Relaxed structures from a DFT study of the 180° domain wall on (21-30) in wurtzite Ga0.500Sc0.500N

They can include metastable forms and reference structures, such as a clean host or a free molecule. Learned potentials proposed many of the starting structures, and made any amorphous part.

The alloy with the wall at one place (54 Ga, 108 N and 54 Sc atoms), relaxed in r2SCAN+rVV10:
216
Lattice="10.1566 0 -0.001 0 8.9625 0.0079 -0.003 3.2242 30.0567" pbc="T T T"
N 7.609 0.377 0.24
Ga 9.7 0.341 0.302
N 2.83 0.205 0.399
Sc 4.926 0.184 0.385
N 0.247 2.096 0.672
Sc 2.409 2.117 0.786
Ga 7.122 2.253 0.781
N 5.064 2.201 0.921
N 7.782 5.885 1.437
Ga 9.769 6.007 1.465
Ga 4.663 6.043 1.584
N 2.692 6.067 1.572
N 10.084 7.962 1.716
Sc 7.411 7.879 1.848
Sc 2.094 7.971 1.827
N 5.285 7.842 1.99
N 7.749 2.863 2.504
Sc 9.846 2.862 2.531
Ga 4.61 2.776 2.723
N 2.639 2.735 2.776
Ga 7.157 4.714 2.883
N 0.181 4.851 2.887
N 5.153 4.686 2.986
Sc 2.246 4.753 3.019
Ga 4.62 8.58 3.677
N 2.612 8.68 3.706
N 7.794 8.512 3.809
Sc 9.849 8.586 3.779
N 5.167 1.499 4.104
Sc 7.258 1.541 4.076
Ga 2.093 1.524 4.188
N 0.109 1.612 4.185
N 7.684 5.383 4.68
Ga 4.646 5.358 4.788
Sc 9.787 5.397 4.813
N 2.682 5.407 4.886
N 5.145 7.24 5.054
Ga 7.145 7.222 5.103
N 0.191 7.337 5.331
Sc 2.276 7.374 5.284
Ga 4.63 2.103 5.908
N 7.819 2.25 5.918
N 2.674 1.987 5.991
Ga 9.758 2.192 5.973
N 0.136 4.021 6.305
Sc 2.255 4.009 6.32
N 5.041 4.068 6.266
Sc 7.169 4.144 6.314
N 7.648 7.741 6.981
Ga 9.679 7.904 7.042
Sc 4.887 7.954 7.011
N 2.827 8.08 7.131
N 5.386 0.983 7.281
Sc 7.437 0.883 7.395
Ga 2.058 0.849 7.473
N 0.013 0.878 7.461
Ga 4.62 4.71 8.136
N 2.643 4.714 8.203
Sc 9.817 4.746 8.192
N 7.723 4.76 8.269
N 0.195 6.754 8.428
N 5.151 6.541 8.547
Ga 7.149 6.604 8.539
Sc 2.276 6.718 8.555
Sc 4.763 1.54 9.177
N 2.668 1.414 9.261
N 7.743 1.624 9.335
Ga 9.723 1.578 9.325
N 5.179 3.536 9.576
Ga 7.164 3.474 9.638
N 0.127 3.391 9.694
Sc 2.206 3.413 9.721
N 7.7 7.418 10.256
Sc 9.822 7.372 10.303
N 2.596 7.34 10.538
Sc 4.735 7.314 10.479
N 5.283 9.269 10.724
Ga 7.214 9.296 10.701
Ga 2.116 9.233 10.772
N 0.148 9.345 10.76
Ga 9.68 4.004 11.44
N 7.653 4.008 11.466
N 2.781 4.244 11.547
Sc 4.845 4.19 11.56
N 0.066 5.878 11.737
Ga 2.094 6.01 11.871
Sc 7.37 6.063 11.86
N 5.295 6.138 12.092
N 7.7 9.947 12.487
Ga 9.698 9.97 12.5
N 2.732 9.766 12.556
Sc 4.813 9.796 12.674
N 0.209 2.793 12.783
Ga 7.152 2.812 12.948
Sc 2.294 2.831 12.969
N 5.152 2.85 13.146
N 2.532 6.673 13.739
N 7.933 6.669 13.71
Sc 9.975 6.678 13.656
Ga 4.637 6.669 13.863
Ga 2.075 8.615 13.953
N 0.003 8.758 13.996
Sc 7.47 8.594 14.105
N 5.281 8.469 14.187
N 7.745 3.402 14.681
Sc 9.833 3.36 14.708
N 2.677 3.597 14.883
Ga 4.745 3.584 14.9
N 10.146 5.324 15.172
Ga 2.048 5.385 15.189
Sc 7.44 5.385 15.207
N 5.272 5.413 15.266
N 2.192 9.246 15.77
Ga 0.19 9.309 15.914
Ga 5.376 9.14 15.995
N 7.34 9.124 16.1
N 9.753 2.106 16.321
Sc 2.825 2.158 16.363
N 5.008 2.196 16.387
Sc 7.587 2.168 16.382
N 2.119 6.001 17
Ga 5.425 6.069 17.133
Sc 10.149 6.056 17.09
N 7.487 6.094 17.274
Sc 2.675 7.933 17.302
N 4.762 7.889 17.329
N 9.932 8.104 17.398
Ga 7.935 8.03 17.539
Sc 0.12 2.811 18.18
N 2.213 2.762 18.228
N 7.343 2.944 18.343
Ga 5.378 2.952 18.255
Sc 2.716 4.776 18.537
N 4.848 4.821 18.542
Ga 7.897 4.776 18.699
N 9.858 4.771 18.664
Sc 5.142 8.689 19.225
N 7.262 8.744 19.23
N 2.469 8.668 19.325
Sc 0.299 8.663 19.353
N 9.735 10.518 19.675
Ga 2.829 10.601 19.687
Ga 7.813 10.564 19.698
N 4.79 10.747 19.698
Ga 5.402 5.357 20.386
N 2.202 5.557 20.403
N 7.382 5.325 20.505
Sc 0.116 5.479 20.543
N 4.894 7.224 20.707
Ga 2.877 7.329 20.738
Sc 7.696 7.418 20.785
N 9.775 7.448 20.877
N 2.123 11.209 21.371
Sc 0.063 11.179 21.532
Ga 5.385 11.265 21.499
N 7.39 11.163 21.572
N 4.845 4.173 21.843
Sc 2.746 4.161 21.852
Ga 7.867 4.094 21.974
N 9.817 4.163 22.097
N 2.349 7.921 22.541
Ga 0.304 7.934 22.623
Sc 5.159 8.026 22.617
N 7.228 8.128 22.674
N 4.705 10.044 22.847
Sc 2.619 9.972 22.936
N 9.933 9.765 23.042
Ga 7.938 9.878 23.02
N 7.274 4.657 23.743
Ga 5.337 4.757 23.674
N 2.169 4.707 23.758
Ga 0.234 4.826 23.819
N 9.888 6.712 24.038
Sc 7.761 6.707 24.081
Sc 2.738 6.631 24.158
N 4.891 6.631 24.166
Sc 5.362 10.569 24.742
Sc 0.063 10.647 24.925
N 7.534 10.562 24.863
N 2.158 10.669 24.859
N 4.699 3.536 25.027
Ga 2.754 3.531 25.158
Ga 7.881 3.536 25.227
N 9.811 3.726 25.317
Ga 5.411 7.381 25.927
Sc 0.087 7.314 26.035
N 2.15 7.301 26.012
N 7.441 7.449 26.02
N 4.79 9.199 26.215
Sc 2.683 9.275 26.298
Ga 7.924 9.317 26.397
N 9.891 9.319 26.491
Sc 5.183 4.157 26.938
N 2.274 4.286 26.922
N 7.264 4.019 27.01
Ga 0.283 4.224 27.085
Ga 2.855 6.111 27.346
N 4.859 6.178 27.346
Sc 7.721 6.017 27.558
N 9.812 5.985 27.613
Ga 0.242 9.934 28.246
N 2.2 9.948 28.164
Sc 5.289 9.897 28.159
N 7.41 9.907 28.226
N 4.715 11.831 28.44
Ga 7.863 11.817 28.433
N 9.916 11.848 28.516
Sc 2.626 11.903 28.496
N 2.431 6.652 29.172
Ga 0.356 6.649 29.267
Sc 5.063 6.795 29.355
N 7.202 6.794 29.388
Ga 7.885 8.565 29.632
N 9.991 8.568 29.651
Sc 2.59 8.676 29.685
N 4.721 8.755 29.769

The alloy with the wall at one place (54 Ga, 108 N and 54 Sc atoms), relaxed in r2SCAN+rVV10:
216
Lattice="10.1566 0 0.0017 0 8.9625 -0.0017 0.0049 3.1921 30.0441" pbc="T T T"
N 2.762 0.276 0.175
Ga 9.742 0.239 0.342
Ga 4.731 0.268 0.359
N 7.739 0.124 0.495
Sc 2.198 2.17 0.722
N 0.02 2.081 0.757
Sc 7.358 2.103 0.847
N 5.189 2.168 0.788
N 2.763 6.011 1.34
Ga 4.752 6.027 1.494
Sc 9.789 6.088 1.572
N 0.249 8.046 1.727
Sc 2.311 7.977 1.747
N 7.668 6.071 1.768
N 5.159 7.935 1.779
Ga 7.161 7.944 1.924
Ga 4.681 2.832 2.604
N 2.714 2.713 2.654
N 7.758 2.932 2.735
Sc 9.846 2.879 2.661
Sc 2.365 4.762 2.947
N 0.317 4.796 3.014
N 5.133 4.751 2.981
Ga 7.161 4.749 3.116
Sc 9.854 8.674 3.648
Sc 4.781 8.641 3.731
N 7.703 8.75 3.651
N 2.653 8.605 3.767
Ga 2.176 1.522 4.088
N 0.234 1.597 4.149
N 5.271 1.711 4.07
Ga 7.217 1.656 4.124
Ga 4.662 5.424 4.822
N 7.82 5.232 4.9
Sc 9.924 5.344 4.928
N 2.677 5.555 4.852
N 5.341 7.195 5.097
Sc 7.404 7.286 5.138
Ga 2.103 7.385 5.205
N 0.056 7.389 5.276
N 2.735 2.16 5.809
Ga 4.687 2.261 5.84
N 7.72 2.194 5.964
Sc 9.818 2.168 6.031
Sc 2.34 4.113 6.338
Ga 7.183 4.058 6.32
N 5.173 4.154 6.271
N 0.282 4.087 6.494
N 2.773 7.886 6.952
Sc 4.845 7.894 6.987
Ga 9.706 7.975 7.083
N 7.685 8.063 7.061
N 5.184 0.986 7.224
Sc 2.285 0.887 7.38
Ga 7.167 0.96 7.374
N 0.192 9.75 7.501
N 7.814 4.606 8.116
Ga 4.727 4.763 8.142
N 2.798 4.68 8.248
Ga 9.76 4.728 8.19
N 0.025 6.643 8.455
Sc 2.177 6.61 8.473
N 5.236 6.605 8.591
Sc 7.369 6.646 8.566
Sc 4.837 1.6 9.183
N 7.63 1.519 9.252
Sc 9.783 1.587 9.339
N 2.726 1.688 9.256
N 5.342 3.556 9.486
Ga 7.251 3.436 9.577
Ga 2.14 3.529 9.641
N 0.179 3.607 9.695
N 2.589 7.229 10.42
Ga 4.64 7.243 10.362
N 7.88 7.44 10.416
Sc 9.941 7.36 10.432
N 5.184 9.096 10.649
Ga 7.169 9.2 10.715
Sc 2.307 9.277 10.762
N 0.206 9.34 10.903
Sc 4.765 4.22 11.349
N 7.775 3.968 11.416
N 2.693 4.209 11.374
Ga 9.751 4.048 11.524
N 5.361 6.144 11.777
Ga 2.089 5.974 11.865
Sc 7.413 6.034 11.859
N 0.059 5.928 11.965
Sc 4.906 9.84 12.61
N 2.865 9.874 12.605
N 7.623 9.862 12.617
Ga 9.671 9.88 12.644
N 0.112 2.77 12.925
Sc 2.277 2.831 12.871
N 5.164 2.905 12.879
Ga 7.182 2.854 12.899
N 2.721 6.577 13.583
Sc 4.83 6.649 13.735
Ga 9.768 6.695 13.713
N 7.724 6.714 13.806
Sc 2.251 8.542 14.011
N 0.083 8.574 14.005
Ga 7.204 8.548 14.111
N 5.154 8.604 14.255
N 7.297 3.567 14.746
Ga 0.24 3.419 14.761
N 2.329 3.403 14.831
Sc 5.168 3.491 14.876
N 9.951 5.304 15.127
Ga 7.876 5.356 15.204
Sc 2.558 5.367 15.281
N 4.68 5.412 15.406
N 7.316 9.135 15.941
Ga 0.221 9.236 15.873
N 2.206 9.145 15.978
Ga 5.331 9.16 16.106
Sc 7.77 2.148 16.236
N 9.888 2.162 16.165
Sc 2.736 2.122 16.369
N 4.892 2.085 16.426
N 7.383 6.057 16.972
Sc 0.064 5.996 17.114
Ga 5.368 6.019 17.082
N 2.12 5.917 17.254
Ga 7.892 7.949 17.326
N 9.841 8.036 17.285
Sc 2.724 7.866 17.492
N 4.848 7.866 17.51
Ga 5.379 2.724 18.208
N 7.391 2.68 18.242
Sc 0.1 2.837 18.184
N 2.172 2.91 18.201
N 4.861 4.695 18.547
Ga 2.808 4.692 18.597
Sc 7.673 4.715 18.597
N 9.723 4.748 18.706
Ga 5.43 8.577 19.226
N 7.433 8.595 19.152
Sc 0.048 8.517 19.301
N 2.12 8.518 19.335
N 4.76 10.39 19.519
Sc 2.642 10.486 19.642
Ga 7.92 10.444 19.696
N 9.907 10.526 19.802
Ga 0.251 5.305 20.448
N 2.232 5.254 20.411
Ga 5.303 5.35 20.383
N 7.221 5.299 20.484
N 9.727 7.109 20.757
Sc 2.812 7.246 20.774
N 5.009 7.324 20.761
Sc 7.63 7.265 20.805
Sc 5.217 11.045 21.439
N 7.303 10.947 21.479
Ga 0.305 11.206 21.548
N 2.287 11.207 21.552
N 4.758 4.114 21.763
Sc 7.842 4.001 21.925
Ga 2.786 4.077 21.873
N 9.92 4.088 21.945
Sc 0.017 7.884 22.607
N 2.079 7.88 22.564
Ga 5.401 7.941 22.672
N 7.437 7.96 22.827
N 9.922 9.952 22.941
N 4.722 9.725 22.961
Sc 2.634 9.803 23.032
Ga 7.924 9.887 22.991
N 2.259 4.58 23.727
Sc 5.225 4.794 23.676
Ga 0.284 4.675 23.764
N 7.319 4.78 23.783
N 4.677 6.755 24.016
Sc 2.6 6.639 24.086
N 9.935 6.537 24.208
Ga 7.919 6.582 24.205
Sc 5.279 10.506 24.812
N 7.417 10.606 24.758
Sc 0.145 10.513 24.901
N 2.269 10.477 24.987
Ga 2.768 3.385 25.205
N 4.705 3.471 25.162
Ga 7.878 3.543 25.194
N 9.842 3.55 25.245
N 7.259 7.141 25.942
Ga 0.294 7.268 25.957
Sc 5.159 7.265 25.997
N 2.302 7.417 26.001
Sc 7.765 9.133 26.276
N 9.823 9.063 26.33
Ga 2.827 9.261 26.406
N 4.84 9.27 26.454
N 7.262 4.156 26.932
N 2.287 3.956 27.028
Ga 0.283 4.065 27.034
Sc 5.19 4.11 27.056
Ga 7.917 5.936 27.309
N 9.943 5.944 27.306
Sc 2.575 6.024 27.528
N 4.656 6.043 27.616
N 2.313 9.836 28.206
Ga 5.377 9.826 28.226
N 7.335 9.83 28.155
Sc 0.158 9.851 28.223
Ga 2.851 11.684 28.45
Sc 7.689 11.81 28.513
N 9.817 11.874 28.473
N 4.94 11.678 28.592
N 7.471 6.511 29.165
Ga 5.393 6.584 29.284
Sc 10.061 6.678 29.274
N 2.065 6.834 29.335
Ga 2.855 8.551 29.579
N 5.001 8.497 29.682
N 9.628 8.627 29.705
Sc 7.538 8.567 29.751

The alloy with the wall at one place (54 Ga, 108 N and 54 Sc atoms), relaxed in r2SCAN+rVV10:
216
Lattice="10.1566 0 0 0 8.9625 0 0.01 3.1865 30.0447" pbc="T T T"
N 2.763 0.278 0.174
Ga 9.742 0.24 0.34
Ga 4.731 0.27 0.359
N 7.739 0.125 0.495
Sc 2.198 2.172 0.723
N 0.021 2.082 0.757
Sc 7.359 2.104 0.847
N 5.191 2.17 0.788
N 2.764 6.013 1.34
Ga 4.753 6.028 1.495
Sc 9.789 6.09 1.57
N 0.251 8.047 1.726
Sc 2.312 7.979 1.747
N 7.669 6.073 1.768
N 5.16 7.936 1.78
Ga 7.162 7.946 1.925
Ga 4.683 2.833 2.605
N 2.716 2.715 2.654
N 7.759 2.933 2.735
Sc 9.847 2.881 2.659
Sc 2.367 4.763 2.947
N 0.319 4.798 3.013
N 5.134 4.752 2.982
Ga 7.163 4.751 3.117
Sc 9.857 8.676 3.645
Sc 4.782 8.642 3.732
N 7.706 8.752 3.651
N 2.654 8.607 3.766
Ga 2.178 1.524 4.088
N 0.236 1.599 4.148
N 5.273 1.713 4.071
Ga 7.219 1.657 4.125
Ga 4.665 5.426 4.824
N 7.823 5.233 4.901
Sc 9.927 5.344 4.926
N 2.679 5.556 4.852
N 5.344 7.197 5.098
Sc 7.407 7.287 5.138
Ga 2.106 7.387 5.204
N 0.059 7.39 5.275
N 2.739 2.162 5.808
Ga 4.691 2.263 5.842
N 7.724 2.195 5.965
Sc 9.822 2.169 6.028
Sc 2.344 4.114 6.337
Ga 7.187 4.06 6.321
N 5.177 4.157 6.274
N 0.286 4.087 6.494
N 2.78 7.887 6.95
Sc 4.853 7.896 6.991
Ga 9.708 7.975 7.079
N 7.687 8.064 7.061
N 5.187 0.989 7.229
Sc 2.293 0.888 7.378
Ga 7.17 0.962 7.375
N 0.198 9.749 7.5
N 7.82 4.607 8.117
Ga 4.731 4.766 8.147
N 2.801 4.683 8.248
Ga 9.767 4.729 8.188
N 0.032 6.645 8.452
Sc 2.186 6.614 8.469
N 5.242 6.608 8.599
Sc 7.37 6.648 8.568
Sc 4.842 1.604 9.19
N 7.638 1.522 9.251
Sc 9.794 1.589 9.329
N 2.733 1.688 9.255
N 5.345 3.562 9.492
Ga 7.253 3.437 9.575
Ga 2.154 3.524 9.639
N 0.19 3.604 9.693
N 2.611 7.228 10.414
Ga 4.667 7.24 10.383
Sc 9.932 7.372 10.418
N 7.877 7.451 10.415
N 5.185 9.102 10.659
Ga 7.172 9.208 10.72
Sc 2.333 9.277 10.771
N 0.228 9.345 10.898
N 7.765 3.961 11.419
N 2.722 4.208 11.371
Sc 4.803 4.23 11.368
Ga 9.742 4.04 11.513
Ga 2.095 5.957 11.791
N 5.359 6.158 11.816
N 10.145 5.924 11.921
Sc 7.485 6.041 11.883
Sc 4.962 9.819 12.641
N 2.874 9.894 12.596
N 7.628 9.866 12.614
Ga 9.717 9.923 12.601
N 0.139 2.789 12.925
Sc 2.313 2.843 12.885
Ga 7.192 2.846 12.909
N 5.166 2.891 12.892
N 2.245 6.577 13.62
Ga 0.228 6.625 13.736
Sc 5.229 6.682 13.836
N 7.36 6.687 13.848
Ga 7.871 8.508 14.147
Sc 2.613 8.572 14.109
N 9.896 8.554 14.069
N 4.711 8.591 14.311
N 7.309 3.571 14.747
Ga 0.245 3.413 14.775
N 2.327 3.407 14.857
Sc 5.193 3.492 14.877
N 9.923 5.303 15.117
Ga 7.914 5.383 15.16
Sc 2.61 5.37 15.294
N 4.686 5.413 15.399
N 7.292 9.107 15.889
Ga 0.215 9.25 15.887
Ga 5.339 9.13 16.039
N 2.142 9.181 16.014
Sc 7.734 2.143 16.236
N 9.846 2.169 16.162
Sc 2.769 2.134 16.388
N 4.929 2.075 16.418
N 7.395 6.051 16.97
Sc 0.054 5.999 17.112
Ga 5.378 6.018 17.089
N 2.118 5.923 17.249
Ga 7.872 7.948 17.326
N 9.821 8.036 17.289
Sc 2.72 7.874 17.496
N 4.849 7.867 17.499
Ga 5.384 2.718 18.209
N 7.391 2.679 18.247
Sc 0.09 2.835 18.178
N 2.167 2.916 18.202
N 4.859 4.693 18.543
Ga 2.803 4.697 18.597
Sc 7.676 4.715 18.593
N 9.726 4.749 18.702
N 7.424 8.6 19.149
Ga 5.423 8.579 19.216
Sc 0.041 8.515 19.301
N 2.116 8.514 19.337
N 4.749 10.39 19.517
Sc 2.632 10.487 19.644
Ga 7.919 10.444 19.699
N 9.907 10.526 19.799
Ga 0.248 5.306 20.448
N 2.23 5.256 20.411
Ga 5.302 5.35 20.381
N 7.219 5.3 20.481
N 9.721 7.108 20.755
Sc 2.813 7.246 20.776
N 5.008 7.324 20.758
Sc 7.623 7.267 20.802
Sc 5.212 11.044 21.436
N 7.3 10.947 21.479
Ga 0.303 11.207 21.548
N 2.284 11.208 21.553
N 4.757 4.114 21.761
Sc 7.838 4.002 21.924
Ga 2.784 4.078 21.872
N 9.918 4.089 21.943
Sc 0.014 7.884 22.607
N 2.076 7.88 22.565
Ga 5.399 7.942 22.671
N 7.434 7.96 22.826
N 9.919 9.953 22.939
N 4.719 9.725 22.96
Sc 2.632 9.803 23.033
Ga 7.921 9.887 22.991
N 2.258 4.581 23.726
Sc 5.223 4.795 23.675
Ga 0.282 4.676 23.764
N 7.317 4.781 23.782
N 4.676 6.755 24.015
Sc 2.599 6.639 24.087
N 9.933 6.538 24.206
Ga 7.917 6.583 24.205
Sc 5.279 10.506 24.812
N 7.416 10.606 24.759
Sc 0.143 10.514 24.9
N 2.268 10.477 24.987
Ga 2.767 3.386 25.205
N 4.704 3.471 25.161
Ga 7.877 3.544 25.193
N 9.841 3.551 25.243
N 7.258 7.142 25.942
Ga 0.294 7.269 25.957
Sc 5.158 7.266 25.996
N 2.302 7.418 26.001
Sc 7.764 9.134 26.276
N 9.823 9.064 26.328
Ga 2.826 9.262 26.406
N 4.839 9.271 26.454
N 7.261 4.157 26.931
N 2.287 3.958 27.028
Ga 0.283 4.066 27.034
Sc 5.19 4.111 27.056
Ga 7.917 5.937 27.309
N 9.943 5.945 27.304
Sc 2.575 6.025 27.528
N 4.657 6.044 27.616
N 2.312 9.837 28.206
Ga 5.377 9.827 28.226
N 7.335 9.831 28.155
Sc 0.158 9.853 28.223
Ga 2.851 11.685 28.45
Sc 7.689 11.811 28.512
N 9.817 11.875 28.471
N 4.939 11.679 28.592
N 7.471 6.512 29.165
Ga 5.395 6.586 29.285
Sc 10.061 6.679 29.272
N 2.064 6.836 29.335
Ga 2.856 8.553 29.579
N 5.001 8.499 29.682
N 9.628 8.628 29.703
Sc 7.538 8.569 29.752

The alloy with the wall at one place (54 Ga, 108 N and 54 Sc atoms), relaxed in r2SCAN+rVV10:
216
Lattice="10.1566 0 0 0 8.9625 0 0.01 3.1865 30.0447" pbc="T T T"
N 2.762 0.275 0.178
Ga 9.743 0.239 0.344
Ga 4.73 0.268 0.362
N 7.74 0.124 0.498
Sc 2.198 2.171 0.724
N 0.021 2.081 0.759
Sc 7.358 2.102 0.848
N 5.189 2.168 0.79
N 2.762 6.01 1.344
Ga 4.75 6.026 1.498
Sc 9.79 6.088 1.573
N 0.25 8.046 1.731
N 7.668 6.071 1.77
N 5.158 7.934 1.783
Sc 2.311 7.977 1.752
Ga 7.161 7.944 1.927
Ga 4.68 2.831 2.606
N 2.713 2.712 2.656
N 7.758 2.93 2.736
Sc 9.847 2.878 2.662
N 5.131 4.75 2.984
N 0.318 4.795 3.016
Sc 2.365 4.76 2.953
Ga 7.161 4.748 3.118
Sc 4.78 8.64 3.735
N 7.703 8.749 3.654
Sc 9.855 8.672 3.651
N 2.652 8.604 3.773
Ga 2.176 1.522 4.093
N 5.271 1.711 4.073
Ga 7.217 1.655 4.126
N 0.234 1.596 4.152
Ga 4.66 5.423 4.826
N 7.82 5.23 4.901
Sc 9.926 5.342 4.929
N 2.675 5.552 4.859
N 5.34 7.193 5.101
Sc 7.404 7.284 5.14
Ga 2.103 7.383 5.212
N 0.056 7.388 5.282
N 2.733 2.162 5.814
Ga 4.685 2.26 5.842
N 7.721 2.192 5.965
Sc 9.82 2.168 6.032
Ga 7.182 4.057 6.319
N 5.171 4.153 6.278
Sc 2.342 4.114 6.353
N 0.285 4.087 6.498
N 2.769 7.882 6.962
Sc 4.842 7.891 6.991
Ga 9.708 7.972 7.088
N 7.687 8.06 7.063
N 5.183 0.983 7.224
Sc 2.285 0.886 7.384
Ga 7.165 0.956 7.371
N 0.191 9.75 7.507
N 7.815 4.604 8.11
Ga 9.763 4.726 8.191
Ga 4.725 4.763 8.151
N 2.796 4.68 8.271
N 0.025 6.642 8.464
Sc 2.176 6.611 8.489
N 5.234 6.606 8.597
Sc 7.37 6.643 8.567
Sc 4.846 1.598 9.184
N 7.615 1.516 9.251
Sc 9.772 1.585 9.337
N 2.739 1.686 9.256
N 5.334 3.559 9.498
Ga 7.245 3.44 9.569
Ga 2.146 3.518 9.665
N 0.188 3.599 9.691
N 2.581 7.225 10.444
Ga 4.636 7.238 10.368
N 7.878 7.436 10.417
Sc 9.942 7.361 10.441
N 5.173 9.091 10.66
Ga 7.161 9.192 10.715
Sc 2.309 9.29 10.769
N 0.211 9.347 10.901
N 7.797 3.977 11.381
N 2.662 4.173 11.431
Sc 4.745 4.207 11.366
Ga 9.76 4.053 11.506
N 5.36 6.132 11.777
Ga 2.072 5.965 11.882
Sc 7.419 6.027 11.853
N 0.043 5.932 11.977
N 7.643 9.849 12.598
N 2.838 9.909 12.617
Sc 4.885 9.86 12.608
Ga 9.673 9.863 12.64
Ga 7.22 2.84 12.848
N 5.278 2.899 12.849
N 0.051 2.779 12.968
Sc 2.199 2.841 12.976
N 2.729 6.575 13.604
Sc 4.797 6.672 13.71
Ga 9.737 6.647 13.772
N 7.736 6.718 13.81
Sc 2.22 8.545 14.006
N 0.066 8.558 14.01
Ga 7.214 8.563 14.09
N 5.163 8.622 14.241
Ga 9.648 3.488 14.695
N 7.588 3.578 14.676
N 2.908 3.413 14.807
Sc 5.015 3.463 14.826
N 0.119 5.291 15.081
Sc 2.277 5.295 15.192
Ga 7.22 5.463 15.179
N 5.198 5.457 15.349
N 7.324 9.106 15.937
Ga 0.203 9.28 15.858
N 2.202 9.182 15.957
Ga 5.346 9.13 16.103
N 9.805 2.173 16.159
Sc 7.659 2.128 16.285
Sc 2.817 2.124 16.367
N 5.01 2.078 16.438
N 7.453 6.074 17.03
Sc 0.012 5.989 17.067
N 2.142 5.9 17.189
Ga 5.375 6.045 17.174
Ga 7.93 7.962 17.337
N 9.881 8.048 17.276
Sc 2.682 7.863 17.46
N 4.82 7.872 17.519
Sc 0.103 2.83 18.149
Ga 5.39 2.734 18.238
N 2.183 2.907 18.176
N 7.391 2.694 18.285
Ga 2.787 4.7 18.571
N 4.849 4.701 18.556
Sc 7.712 4.718 18.621
N 9.757 4.744 18.694
Ga 5.427 8.589 19.23
N 7.434 8.607 19.152
Sc 0.057 8.516 19.299
N 2.125 8.513 19.323
N 4.75 10.395 19.527
Sc 2.631 10.488 19.635
Ga 7.936 10.447 19.714
N 9.923 10.529 19.793
Ga 0.258 5.306 20.443
N 2.236 5.257 20.399
Ga 5.305 5.355 20.393
N 7.222 5.305 20.497
N 9.727 7.109 20.753
Sc 2.817 7.248 20.766
N 5.014 7.33 20.761
Sc 7.632 7.273 20.807
Sc 5.215 11.047 21.446
N 7.305 10.949 21.489
Ga 0.31 11.209 21.545
N 2.292 11.209 21.549
N 4.759 4.117 21.765
Sc 7.846 4.003 21.934
Ga 2.787 4.08 21.866
N 9.924 4.091 21.942
Sc 0.02 7.884 22.605
N 2.082 7.88 22.559
Ga 5.403 7.944 22.675
N 7.439 7.962 22.83
N 9.926 9.954 22.938
N 4.722 9.726 22.966
Sc 2.634 9.805 23.032
Ga 7.927 9.888 22.997
N 2.262 4.582 23.724
Sc 5.226 4.795 23.68
Ga 0.287 4.677 23.764
N 7.32 4.782 23.788
N 4.68 6.756 24.017
Sc 2.602 6.641 24.084
N 9.938 6.539 24.206
Ga 7.922 6.584 24.207
Sc 5.281 10.507 24.817
N 7.42 10.606 24.764
Sc 0.146 10.514 24.901
N 2.27 10.478 24.987
Ga 2.769 3.387 25.205
N 4.706 3.472 25.164
Ga 7.881 3.544 25.198
N 9.845 3.552 25.244
N 7.26 7.142 25.944
Ga 0.297 7.269 25.958
Sc 5.16 7.266 25.999
N 2.305 7.418 26.001
Sc 7.767 9.133 26.28
N 9.826 9.064 26.33
Ga 2.827 9.262 26.407
N 4.84 9.27 26.457
N 7.263 4.157 26.935
N 2.289 3.957 27.029
Ga 0.285 4.066 27.036
Sc 5.191 4.111 27.059
Ga 7.918 5.937 27.312
N 9.944 5.945 27.306
Sc 2.576 6.025 27.528
N 4.658 6.044 27.618
N 2.313 9.836 28.208
Ga 5.377 9.826 28.229
N 7.335 9.83 28.158
Sc 0.159 9.852 28.226
Ga 2.851 11.684 28.452
Sc 7.691 11.81 28.515
N 9.818 11.874 28.474
N 4.939 11.678 28.595
N 7.472 6.511 29.168
Ga 5.394 6.585 29.287
Sc 10.062 6.678 29.274
N 2.065 6.835 29.336
Ga 2.855 8.552 29.582
N 5 8.498 29.685
N 9.629 8.627 29.705
Sc 7.538 8.567 29.754
